Relaxed structures from a DFT study of Si substituting for Ni at the Σ5 (210)[001] symmetric tilt grain boundary in fluorite NiSi2

They can include metastable forms and reference structures, such as a clean host or a free molecule. Learned potentials proposed many of the starting structures, and made any amorphous part.

A slab (Ni83Si169), relaxed in r2SCAN with the first 42 atoms held:
252
Lattice="10.7722 0 0 5.3861 12.0437 0 0 0 38.74" pbc="T T F"
Si 4.012 5.509 17.195
Si 6.872 5.541 17.186
Si 9.374 5.605 17.165
Si 12.158 5.59 17.237
Si 12.091 11.531 17.195
Si 6.681 11.626 17.165
Si 9.465 11.612 17.237
Si 14.951 11.562 17.186
Ni 5.518 3.776 17.561
Ni 10.69 3.77 17.592
Ni 7.997 9.792 17.592
Ni 13.597 9.798 17.561
Si 9.658 1.778 18.172
Si 6.965 7.8 18.172
Si 6.601 1.78 18.279
Si 3.908 7.803 18.279
Si 2.777 2.06 18.673
Si 10.856 8.082 18.673
Si 12.164 4.05 19.293
Si 4.039 4.059 19.288
Ni 2.717 5.968 19.281
Si 9.471 10.072 19.293
Si 12.118 10.081 19.288
Ni 10.796 11.989 19.281
Si 9.286 4.133 19.361
Si 6.593 10.155 19.361
Si 6.804 3.947 19.474
Si 14.883 9.969 19.474
Ni 10.624 0.05 19.753
Ni 7.931 6.073 19.753
Si 1.223 1.742 20.458
Si 4.324 1.721 20.476
Ni 6.716 1.801 20.549
Si 9.167 1.834 20.487
Si 12.403 7.743 20.476
Ni 4.023 7.823 20.549
Si 9.302 7.764 20.458
Si 6.474 7.856 20.487
Ni 10.736 3.636 21.116
Ni 8.043 9.658 21.116
Ni 5.267 3.76 21.173
Ni 13.346 9.782 21.173
Si 9.519 1.736 6.505
Si 6.823 7.756 6.504
Si 1.123 2.016 6.762
Si 9.197 8.043 6.765
Ni 8.14 5.953 7.135
Ni 5.448 11.973 7.135
Si 9.701 4.135 7.476
Si 6.626 4.195 7.547
Si 7.011 10.155 7.475
Si 14.704 10.216 7.546
Si 4.103 4.176 7.629
Si 12.18 10.198 7.63
Ni 12.175 4.109 7.696
Ni 9.488 10.135 7.698
Ni 8.039 2.37 8.141
Ni 5.345 8.392 8.14
Ni 2.889 2.252 8.201
Ni 10.967 8.273 8.201
Si 4.143 0.37 8.549
Si 12.222 6.39 8.548
Si 6.7 0.511 8.589
Si 4.006 6.532 8.588
Si 1.444 0.539 8.796
Si 9.411 0.556 8.763
Si 6.718 6.579 8.763
Si 9.523 6.561 8.796
Ni 5.396 4.839 9.511
Ni 10.765 4.781 9.515
Ni 8.072 10.802 9.514
Ni 13.475 10.861 9.511
Si 1.412 3.005 9.84
Si 9.491 9.027 9.841
Si 6.74 3.006 9.898
Si 9.414 2.983 9.893
Si 4.046 9.028 9.897
Si 6.721 9.005 9.892
Si 4.096 2.991 9.951
Si 12.175 9.012 9.951
Ni 5.425 1.168 10.506
Ni 13.505 7.19 10.506
Ni 10.795 1.209 10.556
Ni 8.101 7.231 10.556
Si 4.047 5.433 11.183
Si 6.763 5.442 11.183
Si 9.43 5.426 11.174
Si 12.163 5.429 11.153
Si 6.737 11.448 11.173
Si 9.47 11.45 11.153
Si 12.126 11.455 11.184
Si 14.842 11.463 11.183
Ni 8.087 3.611 11.746
Ni 5.394 9.633 11.745
Ni 2.725 3.62 11.783
Ni 10.805 9.642 11.784
Si 1.364 1.839 12.321
Si 4.074 1.802 12.29
Si 6.75 1.8 12.295
Si 9.445 1.826 12.321
Si 4.057 7.822 12.295
Si 6.752 7.848 12.321
Si 12.153 7.824 12.29
Si 9.443 7.861 12.321
Ni 2.722 0.042 12.956
Ni 8.094 0.035 12.977
Ni 5.401 6.057 12.977
Ni 10.801 6.064 12.956
Si 6.739 4.248 13.522
Si 9.456 4.26 13.516
Si 6.763 10.282 13.516
Si 14.818 10.27 13.522
Si 4.059 4.247 13.58
Si 12.138 4.255 13.564
Si 9.445 10.277 13.564
Si 12.139 10.269 13.581
Ni 5.411 2.418 14.076
Ni 10.779 2.451 14.102
Ni 13.491 8.44 14.076
Ni 8.085 8.473 14.101
Si 1.38 0.69 14.746
Si 9.431 0.666 14.745
Si 6.738 6.687 14.744
Si 9.459 6.712 14.746
Si 6.758 0.646 14.755
Si 4.04 0.672 14.777
Si 4.065 6.668 14.755
Si 12.12 6.694 14.777
Ni 8.099 4.904 15.27
Ni 5.406 10.925 15.27
Ni 2.703 4.897 15.369
Ni 10.782 10.919 15.369
Si 4.08 3.053 15.94
Si 6.774 3.056 15.856
Si 9.423 3.098 15.858
Si 4.081 9.078 15.856
Si 6.73 9.12 15.858
Si 12.16 9.075 15.94
Si 12.106 3.087 15.955
Si 9.413 9.11 15.955
Ni 2.688 1.305 16.554
Ni 8.096 1.273 16.565
Ni 5.404 7.295 16.565
Ni 10.767 7.327 16.554
Si 12.155 5.45 21.511
Si 4.001 5.648 21.484
Si 9.464 11.472 21.506
Si 12.082 11.672 21.483
Si 9.382 5.472 21.584
Si 6.691 11.494 21.585
Si 6.712 5.464 21.667
Si 14.79 11.487 21.665
Ni 2.719 1.218 22.192
Ni 10.792 7.239 22.195
Ni 8.159 1.23 22.432
Ni 5.464 7.251 22.426
Si 1.358 3.012 22.842
Si 6.723 3.008 22.784
Si 9.435 9.036 22.842
Si 14.8 9.029 22.781
Si 4.019 3.035 22.881
Si 9.463 3.03 22.936
Si 6.768 9.051 22.932
Si 12.093 9.057 22.875
Ni 8.104 4.835 23.441
Ni 2.674 4.869 23.365
Ni 5.41 10.857 23.438
Ni 10.753 10.896 23.36
Si 1.388 0.601 24.01
Si 4.038 0.626 24.006
Si 9.465 6.621 24.018
Si 12.113 6.641 24.005
Si 6.741 0.592 24.088
Si 9.474 0.592 24.118
Si 4.047 6.611 24.078
Si 6.779 6.615 24.111
Ni 13.463 8.416 24.641
Ni 5.392 2.399 24.653
Ni 10.853 2.393 24.692
Ni 8.153 8.418 24.688
Si 4.051 4.22 25.2
Si 6.747 4.185 25.236
Si 9.46 4.194 25.242
Si 12.165 4.221 25.218
Si 6.763 10.222 25.238
Si 9.465 10.249 25.213
Si 12.127 10.242 25.192
Si 14.814 10.206 25.224
Ni 10.802 6 25.793
Ni 8.103 12.036 25.785
Ni 5.4 5.979 25.882
Ni 13.479 12 25.894
Si 4.077 1.764 26.45
Si 4.04 7.79 26.438
Si 12.142 7.789 26.437
Si 1.39 1.765 26.476
Si 6.744 1.78 26.46
Si 9.452 1.768 26.455
Si 6.755 7.788 26.45
Si 9.467 7.781 26.466
Ni 2.754 3.582 27.006
Ni 8.109 3.559 27.017
Ni 5.392 9.581 27.003
Ni 10.818 9.605 26.987
Si 9.433 5.396 27.601
Si 12.154 5.382 27.585
Si 6.729 11.413 27.58
Si 9.456 11.401 27.569
Si 6.749 5.348 27.695
Si 4.082 5.364 27.706
Si 12.163 11.362 27.701
Si 14.823 11.372 27.71
Ni 5.421 1.13 28.223
Ni 10.782 1.14 28.206
Ni 8.091 7.16 28.198
Ni 13.484 7.177 28.215
Si 1.351 2.958 28.803
Si 6.75 8.948 28.845
Si 9.426 8.961 28.813
Si 4.047 2.925 28.877
Si 9.446 2.938 28.886
Si 6.776 2.952 28.913
Si 4.067 8.954 28.861
Si 12.099 8.967 28.86
Ni 8.087 10.775 29.22
Ni 10.794 4.783 29.265
Ni 5.427 4.713 29.434
Ni 13.508 10.721 29.487
Si 3.963 0.493 29.973
Si 12.105 6.543 29.994
Si 6.793 0.527 30.05
Si 9.496 0.536 30.105
Si 6.797 6.544 30.093
Si 4.11 6.568 30.063
Si 9.298 6.46 30.246
Si 1.224 0.396 30.257
Ni 2.585 2.272 30.572
Ni 8.135 2.331 30.63
Ni 10.681 8.315 30.584
Ni 5.455 8.384 30.589
Si 11.956 4.046 31.181
Si 9.522 4.163 31.204
Si 9.295 10.146 31.187
Si 6.875 10.16 31.183
Si 4.406 3.749 31.322
Si 12.004 10.166 31.261
Si 14.317 9.339 31.426
Ni 10.713 11.962 31.653
Si 2.845 5.683 31.891
Si 6.334 2.047 32.029
Si 12.502 7.874 32.076
Si 3.954 1.582 32.31
